Relaxed structures: F-43m InSb(110) on Pn-3m Ag2O(110)

1 cell of InSb(110) on 1 of Ag2O(110), with [1-10] along [001]; the film is strained by +2.5% and +2.5% in the plane and −1.7% along its normal. The learned potential PET-MAD placed the film on the substrate, for up to three pairs of terminations. DFT then relaxed up to 6 Å on each side of the interface, with the rest of the substrate held and the rest of the film rigid, and the same atoms of each slab alone.

The interface (28 Ag, 10 In, 14 O and 10 Sb atoms), relaxed in r2SCAN+rVV10:
62
Lattice="4.7286 0 0 0 6.6872 0 0 0 57.6" pbc="T T F"
Ag 2.149 0.013 6.831
O 0.094 0.017 7.5
O 2.53 3.36 7.587
Ag 3.848 1.828 7.777
Ag 3.861 4.883 7.765
Ag 1.35 3.36 9.247
Ag 1.008 0.007 9.411
Ag 3.593 1.687 10.949
O 0.085 3.356 10.894
O 2.38 0.013 10.978
Ag 3.591 5.024 10.955
Ag 1.182 0 12.63
Ag 1.182 3.344 12.63
O 0 0 14.302
Ag 3.546 1.672 14.302
O 2.364 3.344 14.302
Ag 3.546 5.015 14.302
Ag 1.182 0 15.974
Ag 1.182 3.344 15.974
O 2.364 0 17.646
Ag 3.546 1.672 17.646
O 0 3.344 17.646
Ag 3.546 5.015 17.646
Ag 1.182 0 19.317
Ag 1.182 3.344 19.317
O 0 0 20.989
Ag 3.546 1.672 20.989
O 2.364 3.344 20.989
Ag 3.546 5.015 20.989
Ag 1.182 0 22.661
Ag 1.182 3.344 22.661
Ag 3.61 1.685 24.302
Ag 3.618 4.983 24.283
O 2.456 6.681 24.257
O 0.11 3.324 24.422
Ag 1.045 6.618 25.758
Ag 0.803 3.397 26.374
Ag 3.112 1.781 27.171
O 4.383 6.592 27.236
Ag 3.153 4.94 27.591
O 1.722 3.508 28.218
Ag 1.3 0.121 28.713
Sb 3.463 1.137 30.107
In 1.165 2.831 30.128
Sb 1.014 4.599 32.345
In 3.381 6.205 32.4
Sb 3.4 1.248 34.638
In 1.038 2.879 34.638
Sb 1.036 4.591 36.907
In 3.402 6.223 36.907
Sb 3.4 1.248 39.176
In 1.038 2.879 39.175
Sb 1.036 4.591 41.445
In 3.402 6.223 41.444
Sb 3.4 1.248 43.713
In 1.038 2.879 43.713
Sb 1.036 4.591 45.982
In 3.402 6.223 45.981
Sb 3.405 1.298 48.229
In 1.044 2.921 48.301
In 3.395 5.756 49.932
Sb 1.03 4.419 50.734

The strained slab of F-43m InSb(110) alone (10 In and 10 Sb atoms), relaxed in r2SCAN+rVV10:
20
Lattice="4.7286 0 0 0 6.6872 0 0 0 34.56" pbc="T T F"
Sb 3.388 0.973 6.837
In 1.024 2.318 7.647
In 3.392 6.184 9.274
Sb 1.027 4.551 9.357
Sb 3.391 1.157 11.607
In 1.028 2.788 11.607
Sb 1.026 4.5 13.876
In 3.392 6.132 13.875
Sb 3.391 1.157 16.145
In 1.028 2.788 16.144
Sb 1.026 4.5 18.413
In 3.392 6.132 18.413
Sb 3.391 1.157 20.682
In 1.028 2.788 20.682
Sb 1.026 4.5 22.951
In 3.392 6.132 22.95
Sb 3.395 1.207 25.198
In 1.034 2.83 25.269
In 3.385 5.665 26.901
Sb 1.02 4.327 27.703
